Relaxed structures from a DFT study of interstitial He at the I2 stacking fault on (0001) in CdS (P63mc)

They can include metastable forms and reference structures, such as a clean host or a free molecule. Learned potentials proposed many of the starting structures, and made any amorphous part.

A guest at one site (Cd96HeS96), relaxed in r2SCAN:
193
Lattice="12.4917 -7.2121 0 0 14.4242 0 -2.082 -1.202 27.0713" pbc="T T T"
S 6.246 -3.607 2.545
S 10.41 -3.607 2.545
S 0 -0.001 2.543
S 4.163 -0.001 2.544
S 8.328 -0.001 2.544
S 2.081 3.605 2.544
S 6.246 3.606 2.546
S 10.409 3.606 2.545
S 0 7.212 2.545
S 4.164 7.212 2.544
S 8.328 7.211 2.545
S 2.082 10.818 2.545
Cd 10.41 -6.011 3.377
Cd 4.164 -2.405 3.378
Cd 8.328 -2.404 3.377
Cd 2.081 1.201 3.377
Cd 6.246 1.201 3.376
Cd 10.409 1.202 3.377
Cd 0 4.808 3.378
Cd 4.163 4.808 3.376
Cd 8.328 4.807 3.379
Cd 2.082 8.414 3.377
Cd 6.246 8.413 3.377
Cd 0 12.02 3.377
S 10.411 -6.011 5.926
S 4.165 -2.405 5.927
S 8.329 -2.404 5.926
S 2.081 1.201 5.926
S 6.246 1.2 5.925
S 10.408 1.202 5.926
S 0 4.809 5.927
S 4.162 4.808 5.925
S 8.327 4.807 5.928
S 2.083 8.414 5.926
S 6.246 8.412 5.926
S 0 12.021 5.926
Cd 6.248 -3.608 6.757
Cd 10.41 -3.608 6.758
Cd 0 -0.001 6.764
Cd 4.163 0 6.759
Cd 8.327 0 6.761
Cd 2.082 3.605 6.758
Cd 6.243 3.604 6.756
Cd 10.41 3.606 6.759
Cd 0 7.214 6.757
Cd 4.164 7.211 6.762
Cd 8.329 7.212 6.759
Cd 2.081 10.818 6.759
S 6.254 -3.611 9.305
S 10.411 -3.607 9.307
S 0 -0.001 9.311
S 4.163 -0.001 9.307
S 8.328 -0.001 9.31
S 2.081 3.605 9.307
S 6.238 3.601 9.305
S 10.41 3.607 9.307
S 0 7.221 9.305
S 4.164 7.211 9.311
S 8.329 7.211 9.307
S 2.082 10.819 9.307
Cd 10.409 -6.01 10.147
Cd 4.17 -2.408 10.124
Cd 8.331 -2.405 10.142
Cd 2.082 1.202 10.147
Cd 6.244 1.198 10.142
Cd 10.408 1.204 10.142
Cd 0 4.815 10.124
Cd 4.16 4.807 10.142
Cd 8.321 4.804 10.124
Cd 2.084 8.416 10.142
Cd 6.247 8.411 10.143
Cd 0 12.019 10.147
S 10.412 -6.012 12.692
S 4.198 -2.425 12.677
S 8.335 -2.407 12.692
S 2.08 1.2 12.692
S 6.24 1.196 12.692
S 10.409 1.209 12.692
S 0 4.847 12.677
S 4.157 4.804 12.692
S 8.293 4.788 12.677
S 2.083 8.421 12.692
S 6.252 8.409 12.692
S 0 12.021 12.692
Cd 8.335 -4.813 13.529
Cd 2.136 -1.234 13.507
Cd 6.261 -1.203 13.535
Cd 10.402 -1.189 13.535
Cd 4.157 2.399 13.529
Cd 8.32 2.39 13.535
Cd 0 2.466 13.507
Cd 2.09 6.022 13.535
Cd 6.231 6.01 13.535
Cd 10.356 5.978 13.507
Cd 0 9.624 13.529
Cd 4.171 9.602 13.535
He 0 0 14.381
S 8.331 -4.81 16.081
S 2.081 -1.202 16.079
S 6.247 -1.204 16.082
S 10.41 -1.201 16.082
S 0 2.402 16.079
S 4.161 2.402 16.081
S 8.326 2.403 16.082
S 2.082 6.011 16.082
S 6.244 6.009 16.082
S 10.411 6.01 16.079
S 0 9.619 16.081
S 4.165 9.615 16.082
Cd 6.25 -3.609 16.917
Cd 10.416 -3.608 16.917
Cd 4.16 -0.006 16.917
Cd 8.328 -0.001 16.921
Cd 2.076 3.604 16.917
Cd 6.242 3.603 16.917
Cd 10.408 3.612 16.917
Cd 0 7.216 16.917
Cd 4.164 7.212 16.921
Cd 8.332 7.207 16.917
Cd 2.084 10.824 16.917
Cd 0 0 16.99
S 6.246 -3.607 19.467
S 10.409 -3.606 19.468
S 0 -0.001 19.514
S 4.165 0 19.468
S 8.328 -0.001 19.469
S 2.083 3.606 19.468
S 6.246 3.605 19.467
S 10.41 3.604 19.468
S 0 7.211 19.467
S 4.164 7.211 19.469
S 8.327 7.212 19.468
S 2.082 10.816 19.468
Cd 8.327 -4.808 20.302
Cd 2.095 -1.21 20.313
Cd 6.246 -1.203 20.301
Cd 10.41 -1.202 20.301
Cd 0 2.419 20.313
Cd 4.164 2.404 20.302
Cd 8.327 2.403 20.301
Cd 2.082 6.01 20.301
Cd 6.246 6.009 20.301
Cd 10.396 6.002 20.313
Cd 0 9.615 20.302
Cd 4.164 9.615 20.301
S 8.328 -4.809 22.851
S 2.085 -1.204 22.86
S 6.246 -1.203 22.85
S 10.41 -1.202 22.85
S 0 2.407 22.86
S 4.164 2.404 22.851
S 8.327 2.403 22.85
S 2.082 6.01 22.85
S 6.245 6.009 22.85
S 10.407 6.008 22.86
S 0 9.615 22.851
S 4.164 9.615 22.85
Cd 6.245 -3.607 23.685
Cd 10.407 -3.605 23.688
Cd 0 -0.001 23.684
Cd 4.167 0.001 23.688
Cd 8.328 -0.001 23.684
Cd 2.084 3.607 23.688
Cd 6.246 3.606 23.684
Cd 10.409 3.602 23.688
Cd 0 7.211 23.684
Cd 4.164 7.212 23.684
Cd 8.325 7.213 23.688
Cd 2.082 10.814 23.688
S 6.245 -3.607 26.233
S 10.409 -3.606 26.236
S 0 -0.001 26.233
S 4.164 0 26.236
S 8.328 0 26.233
S 2.082 3.606 26.236
S 6.246 3.606 26.233
S 10.409 3.604 26.236
S 0 7.211 26.233
S 4.164 7.212 26.233
S 8.327 7.212 26.236
S 2.082 10.817 26.236
Cd 4.164 -4.809 27.068
Cd 8.327 -4.808 27.068
Cd -2.082 -1.203 27.066
Cd 2.081 -1.203 27.067
Cd 6.246 -1.203 27.067
Cd 0 2.403 27.066
Cd 4.165 2.404 27.068
Cd 8.327 2.403 27.068
Cd -2.082 6.01 27.068
Cd 2.082 6.01 27.067
Cd 6.245 6.009 27.068
Cd 0 9.615 27.069

A guest at one site (Cd96HeS96), relaxed in r2SCAN:
193
Lattice="12.4917 -7.2121 0 0 14.4242 0 -2.082 -1.202 27.0713" pbc="T T T"
Cd 10.396 -3.604 0.001
Cd 12.482 0.01 0.001
Cd 10.423 3.608 0.001
Cd 8.337 7.222 0.001
Cd 2.077 10.805 0.001
Cd 6.25 10.805 0.001
He 4.164 2.404 1.137
S 6.246 -3.615 2.548
S 10.401 -3.602 2.548
S 0.002 0.001 2.545
S 4.164 -0.037 2.549
S 8.326 0.001 2.545
S 2.05 3.624 2.549
S 6.278 3.625 2.549
S 10.418 3.61 2.548
S -0.008 7.217 2.548
S 4.164 7.21 2.545
S 8.336 7.217 2.548
S 2.081 10.809 2.548
Cd 10.416 -6.004 3.383
Cd 4.164 -2.427 3.397
Cd 8.319 -2.401 3.383
Cd 2.089 1.206 3.365
Cd 6.239 1.206 3.365
Cd 10.403 1.208 3.383
Cd -0.02 4.819 3.397
Cd 4.164 4.8 3.365
Cd 8.347 4.819 3.397
Cd 2.08 8.406 3.383
Cd 6.248 8.406 3.383
Cd 0.008 12.023 3.383
S 10.412 -6.008 5.931
S 4.164 -2.41 5.942
S 8.325 -2.403 5.931
S 2.084 1.203 5.918
S 6.243 1.203 5.918
S 10.407 1.204 5.931
S -0.005 4.811 5.942
S 4.164 4.805 5.918
S 8.333 4.811 5.942
S 2.081 8.411 5.931
S 6.246 8.411 5.931
S 0.003 12.021 5.931
Cd 6.248 -3.611 6.769
Cd 10.405 -3.605 6.769
Cd 0.005 0.003 6.761
Cd 4.164 0.001 6.757
Cd 8.323 0.003 6.761
Cd 2.083 3.605 6.758
Cd 6.245 3.606 6.757
Cd 10.415 3.607 6.769
Cd -0.003 7.216 6.769
Cd 4.164 7.206 6.761
Cd 8.331 7.216 6.769
Cd 2.08 10.813 6.769
S 6.246 -3.607 9.317
S 10.408 -3.606 9.317
S 0.001 0.001 9.311
S 4.164 0.001 9.308
S 8.326 0.001 9.311
S 2.082 3.606 9.308
S 6.245 3.606 9.308
S 10.411 3.606 9.317
S -0.001 7.213 9.317
S 4.164 7.211 9.311
S 8.328 7.213 9.317
S 2.081 10.817 9.317
Cd 10.412 -6.01 10.147
Cd 4.164 -2.402 10.143
Cd 8.327 -2.402 10.147
Cd 2.083 1.203 10.144
Cd 6.244 1.203 10.143
Cd 10.408 1.201 10.148
Cd 0.001 4.807 10.143
Cd 4.164 4.806 10.143
Cd 8.326 4.807 10.143
Cd 2.083 8.413 10.147
Cd 6.244 8.413 10.148
Cd 0.001 12.022 10.147
S 10.41 -6.01 12.697
S 4.163 -2.403 12.694
S 8.327 -2.403 12.697
S 2.082 1.202 12.694
S 6.245 1.203 12.693
S 10.409 1.201 12.697
S 0 4.807 12.694
S 4.164 4.807 12.693
S 8.327 4.808 12.694
S 2.082 8.413 12.697
S 6.245 8.414 12.697
S 0 12.021 12.697
Cd 8.328 -4.808 13.531
Cd 2.082 -1.201 13.532
Cd 6.245 -1.201 13.53
Cd 10.411 -1.203 13.531
Cd 0.001 2.404 13.532
Cd 4.164 2.404 13.531
Cd 8.327 2.404 13.531
Cd 2.082 6.009 13.53
Cd 6.246 6.009 13.531
Cd 10.409 6.01 13.531
Cd 0 9.616 13.531
Cd 4.163 9.618 13.531
S 8.328 -4.808 16.081
S 2.082 -1.202 16.081
S 6.244 -1.201 16.08
S 10.41 -1.203 16.081
S 0 2.403 16.081
S 4.163 2.404 16.081
S 8.327 2.404 16.081
S 2.082 6.008 16.08
S 6.246 6.009 16.081
S 10.41 6.01 16.08
S 0 9.616 16.081
S 4.163 9.617 16.081
Cd 6.246 -3.605 16.916
Cd 10.41 -3.607 16.92
Cd 0 0 16.92
Cd 4.163 0 16.921
Cd 8.327 -0.001 16.916
Cd 2.082 3.605 16.921
Cd 6.245 3.605 16.92
Cd 10.41 3.606 16.916
Cd 0.001 7.211 16.916
Cd 4.163 7.212 16.916
Cd 8.328 7.212 16.916
Cd 2.081 10.819 16.92
S 6.245 -3.604 19.465
S 10.411 -3.607 19.469
S 0.001 0 19.469
S 4.162 0 19.469
S 8.326 -0.001 19.464
S 2.082 3.604 19.469
S 6.244 3.605 19.469
S 10.41 3.607 19.465
S 0.001 7.21 19.465
S 4.162 7.211 19.464
S 8.329 7.211 19.465
S 2.082 10.82 19.469
Cd 8.326 -4.809 20.296
Cd 2.082 -1.201 20.307
Cd 6.244 -1.201 20.302
Cd 10.409 -1.201 20.296
Cd 0.001 2.403 20.307
Cd 4.163 2.403 20.307
Cd 8.329 2.403 20.296
Cd 2.082 6.008 20.302
Cd 6.246 6.011 20.296
Cd 10.411 6.01 20.302
Cd -0.001 9.614 20.296
Cd 4.165 9.615 20.296
S 8.323 -4.809 22.845
S 10.408 -1.198 22.845
S 8.332 2.403 22.845
S 6.247 6.014 22.845
S -0.003 9.613 22.845
S 4.166 9.613 22.845
S 2.082 -1.201 22.856
S 6.244 -1.201 22.851
S 0.001 2.403 22.856
S 4.162 2.403 22.856
S 2.082 6.008 22.851
S 10.411 6.011 22.851
Cd 6.244 -3.606 23.683
Cd 10.405 -3.604 23.667
Cd -0.001 -0.001 23.698
Cd 4.165 -0.001 23.698
Cd 8.326 0 23.683
Cd 2.082 3.607 23.698
Cd 6.25 3.608 23.667
Cd 10.411 3.606 23.683
Cd 0 7.21 23.683
Cd 4.164 7.21 23.683
Cd 8.329 7.213 23.683
Cd 2.082 10.813 23.667
S 6.237 -3.604 26.232
S 10.378 -3.588 26.217
S 0.008 0.004 26.245
S 4.156 0.004 26.245
S 8.321 0.006 26.232
S 2.082 3.597 26.245
S 6.277 3.624 26.217
S 10.418 3.608 26.232
S -0.003 7.203 26.232
S 4.166 7.203 26.232
S 8.334 7.218 26.232
S 2.082 10.782 26.217
Cd 2.082 -1.259 27.053
Cd -2.076 -1.198 27.066
Cd 6.239 -1.198 27.066
Cd -0.05 2.432 27.053
Cd 4.213 2.432 27.053
Cd 2.082 6.002 27.066

A guest at one site (Cd96HeS96), relaxed in r2SCAN:
193
Lattice="12.4917 -7.2121 0 0 14.4242 0 -2.082 -1.202 27.0713" pbc="T T T"
Cd 6.24 -3.593 -0.001
Cd 10.408 -3.607 0
Cd 8.339 -0.007 0.014
Cd 10.396 3.604 -0.001
Cd 0 7.214 0
Cd 4.155 7.24 0.014
Cd 8.311 7.213 -0.001
Cd 12.463 7.206 0.013
Cd 2.072 10.831 -0.001
S 6.24 -3.6 2.548
S 10.406 -3.605 2.548
S 4.158 0.006 2.535
S 2.078 3.608 2.534
S 6.237 3.608 2.535
S 10.401 3.607 2.548
S -0.003 7.214 2.548
S 8.318 7.214 2.548
S 2.075 10.825 2.548
S -0.011 0 2.558
S 8.327 0 2.558
S 4.157 7.221 2.559
Cd 10.399 -6.008 3.386
Cd 4.158 -2.395 3.378
Cd 8.325 -2.405 3.386
Cd 2.077 1.206 3.374
Cd 6.238 1.206 3.374
Cd 10.408 1.205 3.386
Cd -0.001 4.808 3.377
Cd 4.157 4.81 3.374
Cd 8.317 4.808 3.378
Cd 2.074 8.422 3.386
Cd 6.241 8.422 3.386
Cd -0.009 12.02 3.385
S 10.403 -6.007 5.934
S 4.159 -2.4 5.928
S 8.323 -2.402 5.934
S 2.077 1.205 5.924
S 6.24 1.205 5.925
S 10.406 1.205 5.934
S -0.004 4.81 5.927
S 4.159 4.81 5.924
S 8.321 4.81 5.928
S 2.076 8.418 5.934
S 6.241 8.418 5.933
S -0.006 12.022 5.933
Cd 6.239 -3.602 6.765
Cd 10.407 -3.603 6.766
Cd -0.004 0.004 6.761
Cd 4.158 0.004 6.761
Cd 8.321 0.004 6.761
Cd 2.078 3.608 6.762
Cd 6.239 3.608 6.762
Cd 10.403 3.609 6.765
Cd -0.005 7.213 6.765
Cd 4.159 7.213 6.761
Cd 8.322 7.213 6.765
Cd 2.078 10.823 6.766
S 6.241 -3.603 9.314
S 10.406 -3.603 9.314
S -0.003 0.003 9.311
S 4.159 0.003 9.311
S 8.322 0.003 9.311
S 2.078 3.608 9.311
S 6.242 3.609 9.311
S 10.405 3.609 9.314
S -0.004 7.213 9.314
S 4.16 7.214 9.311
S 8.324 7.215 9.314
S 2.078 10.821 9.314
Cd 10.406 -6.008 10.144
Cd 4.159 -2.4 10.146
Cd 8.323 -2.4 10.144
Cd 2.078 1.205 10.145
Cd 6.241 1.205 10.144
Cd 10.405 1.204 10.144
Cd -0.003 4.81 10.146
Cd 4.16 4.81 10.144
Cd 8.323 4.81 10.145
Cd 2.078 8.416 10.144
Cd 6.241 8.417 10.144
Cd -0.004 12.024 10.144
S 10.407 -6.007 12.694
S 4.16 -2.4 12.695
S 8.323 -2.4 12.694
S 2.078 1.205 12.695
S 6.241 1.205 12.694
S 10.406 1.204 12.694
S -0.003 4.809 12.695
S 4.16 4.81 12.694
S 8.325 4.811 12.695
S 2.078 8.415 12.694
S 6.242 8.417 12.694
S -0.003 12.024 12.695
Cd 8.325 -4.805 13.528
Cd 2.078 -1.199 13.533
Cd 6.241 -1.198 13.532
Cd 10.406 -1.2 13.528
Cd -0.003 2.406 13.533
Cd 4.16 2.406 13.532
Cd 8.324 2.407 13.528
Cd 2.079 6.012 13.532
Cd 6.242 6.012 13.528
Cd 10.407 6.013 13.532
Cd -0.003 9.619 13.528
Cd 4.16 9.619 13.528
S 8.326 -4.805 16.077
S 2.078 -1.198 16.083
S 6.24 -1.199 16.082
S 10.406 -1.202 16.078
S -0.003 2.406 16.083
S 4.159 2.406 16.082
S 8.322 2.407 16.078
S 2.078 6.011 16.082
S 6.241 6.011 16.078
S 10.407 6.013 16.082
S -0.003 9.62 16.077
S 4.159 9.62 16.078
Cd 6.242 -3.605 16.912
Cd 10.407 -3.605 16.919
Cd -0.003 0.003 16.924
Cd 4.159 0.003 16.923
Cd 8.326 0.003 16.913
Cd 2.078 3.607 16.924
Cd 6.241 3.608 16.919
Cd 10.405 3.607 16.913
Cd -0.005 7.216 16.913
Cd 4.161 7.216 16.913
Cd 8.322 7.215 16.913
Cd 2.078 10.822 16.919
S 6.243 -3.608 19.461
S 10.408 -3.605 19.468
S -0.003 0.003 19.473
S 4.158 0.003 19.473
S 8.328 0.003 19.461
S 2.077 3.607 19.473
S 6.24 3.607 19.468
S 10.404 3.605 19.461
S -0.008 7.218 19.461
S 4.162 7.218 19.462
S 8.319 7.216 19.461
S 2.077 10.823 19.468
Cd 8.325 -4.806 20.299
Cd 2.078 -1.201 20.314
Cd 6.246 -1.202 20.283
Cd 10.407 -1.2 20.3
Cd -0.005 2.407 20.316
Cd 4.161 2.407 20.314
Cd 8.322 2.406 20.3
Cd 2.077 6.018 20.283
Cd 6.24 6.012 20.299
Cd 10.401 6.01 20.283
Cd -0.005 9.62 20.299
Cd 4.16 9.62 20.3
S 8.327 -4.811 22.848
S 6.27 -1.216 22.834
S 10.411 -1.201 22.849
S 8.314 2.402 22.848
S 6.23 6.011 22.848
S 10.371 5.996 22.834
S 2.075 6.05 22.834
S -0.009 9.629 22.848
S 4.159 9.629 22.849
S 2.075 -1.189 22.861
S 0.001 2.404 22.863
S 4.149 2.403 22.861
Cd 6.248 -3.613 23.689
Cd 10.408 -3.606 23.683
Cd -0.056 -0.025 23.669
Cd 4.206 -0.025 23.669
Cd 8.335 0.002 23.689
Cd 6.232 3.606 23.682
Cd 10.394 3.599 23.689
Cd 2.076 3.667 23.669
Cd -0.012 7.229 23.689
Cd 4.161 7.229 23.689
Cd 8.307 7.213 23.689
Cd 2.075 10.83 23.682
He 2.075 1.206 24.825
S 6.246 -3.607 26.235
S 10.404 -3.603 26.233
S -0.04 -0.015 26.237
S 4.188 -0.014 26.237
S 8.328 0 26.235
S 2.074 3.648 26.237
S 6.236 3.609 26.232
S 10.394 3.606 26.235
S -0.009 7.226 26.235
S 4.156 7.226 26.235
S 8.311 7.212 26.235
S 2.074 10.824 26.232
Cd 2.074 -1.19 27.053
Cd 0 2.404 27.052
Cd 4.149 2.404 27.053
